Relaxed crystal structures

Fe2NiRh (P4/mmm), relaxed in r2SCAN:
{"group": "P4/mmm", "cell": {"a": 3.845, "c": 3.374}, "sites": [["Ni", "1a", 0, 0, 0], ["Rh", "1c", 0.5, 0.5, 0], ["Fe", "2e", 0, 0.5, 0.5]]}

Zr2Fe3Ni (R-3m), relaxed in r2SCAN:
{"group": "R-3m", "cell": {"a": 4.932, "c": 12.396}, "sites": [["Zr", "6c", 0, 0, 0.3756], ["Ni", "3a", 0, 0, 0], ["Fe", "9d", 0.5, 0, 0.5]]}

Co6NiRh (P-6m2), relaxed in PBE:
{"group": "P-6m2", "cell": {"a": 5.082, "c": 4.073}, "sites": [["Ni", "1c", "1/3", "2/3", 0], ["Rh", "1f", "2/3", "1/3", 0.5], ["Co", "3j", 0.8399, 0.1601, 0], ["Co", "3k", 0.1656, 0.8344, 0.5]]}

Co6NiRh (Fm-3m), relaxed in r2SCAN:
{"group": "Fm-3m", "cell": {"a": 7.133}, "sites": [["Ni", "4a", 0, 0, 0], ["Rh", "4b", 0.5, 0.5, 0.5], ["Co", "24d", 0, 0.25, 0.25]]}

Fe6NiRh (I4/mmm), relaxed in r2SCAN:
{"group": "I4/mmm", "cell": {"a": 5.824, "c": 5.739}, "sites": [["Ni", "2a", 0, 0, 0], ["Rh", "2b", 0, 0, 0.5], ["Fe", "4c", 0, 0.5, 0], ["Fe", "8f", 0.25, 0.25, 0.25]]}

Fe7NiRh (R3), relaxed in r2SCAN:
{"group": "R3", "cell": {"a": 7.065, "c": 7.521}, "sites": [["Ni", "3a", 0, 0, 0], ["Rh", "3a", 0, 0, 0.3422], ["Fe", "3a", 0, 0, 0.6767], ["Fe", "9b", 0.3326, 0.0054, 0.1189], ["Fe", "9b", 0.6641, -0.0015, 0.2292]]}

Fe7NiRh (P1), relaxed in r2SCAN:
{"group": "P1", "cell": {"a": 4.79, "b": 4.788, "c": 4.789, "alpha": 95.48, "beta": 95.32, "gamma": 94.71}, "sites": [["Ni", "1a", 0, 0, 0], ["Rh", "1a", 0.1149, 0.459, 0.7693], ["Fe", "1a", 0.2248, 0.9029, 0.5469], ["Fe", "1a", 0.34, 0.3414, 0.3181], ["Fe", "1a", 0.4521, 0.7903, 0.1088], ["Fe", "1a", 0.5623, 0.2293, 0.8822], ["Fe", "1a", 0.6638, 0.6812, 0.6582], ["Fe", "1a", 0.7767, 0.1198, 0.4386], ["Fe", "1a", 0.8885, 0.5654, 0.2179]]}

Fe8NiRh (P1), relaxed in r2SCAN:
{"group": "P1", "cell": {"a": 4.786, "b": 4.795, "c": 5.763, "alpha": 107.45, "beta": 72.44, "gamma": 95.56}, "sites": [["Ni", "1a", 0, 0, 0], ["Rh", "1a", 0.5872, 0.2044, 0.4107], ["Fe", "1a", 0.3889, 0.7989, 0.1062], ["Fe", "1a", 0.7913, 0.607, 0.2059], ["Fe", "1a", 0.1861, 0.4061, 0.3054], ["Fe", "1a", -0.0099, 0.0008, 0.5091], ["Fe", "1a", 0.3895, 0.8002, 0.6112], ["Fe", "1a", 0.7924, 0.6071, 0.712], ["Fe", "1a", 0.1853, 0.4036, 0.8117], ["Fe", "1a", 0.5937, 0.2027, 0.9093]]}

Fe6NiRh (P4/mmm), relaxed in r2SCAN:
{"group": "P4/mmm", "cell": {"a": 5.774, "c": 2.902}, "sites": [["Ni", "1a", 0, 0, 0], ["Rh", "1c", 0.5, 0.5, 0], ["Fe", "2f", 0, 0.5, 0], ["Fe", "4k", 0.2443, 0.2443, 0.5]]}

Fe6NiRh (P4/mmm), relaxed in r2SCAN:
{"group": "P4/mmm", "cell": {"a": 2.891, "c": 11.582}, "sites": [["Ni", "1a", 0, 0, 0], ["Rh", "1b", 0, 0, 0.5], ["Fe", "2h", 0.5, 0.5, 0.1214], ["Fe", "2g", 0, 0, 0.2427], ["Fe", "2h", 0.5, 0.5, 0.3661]]}
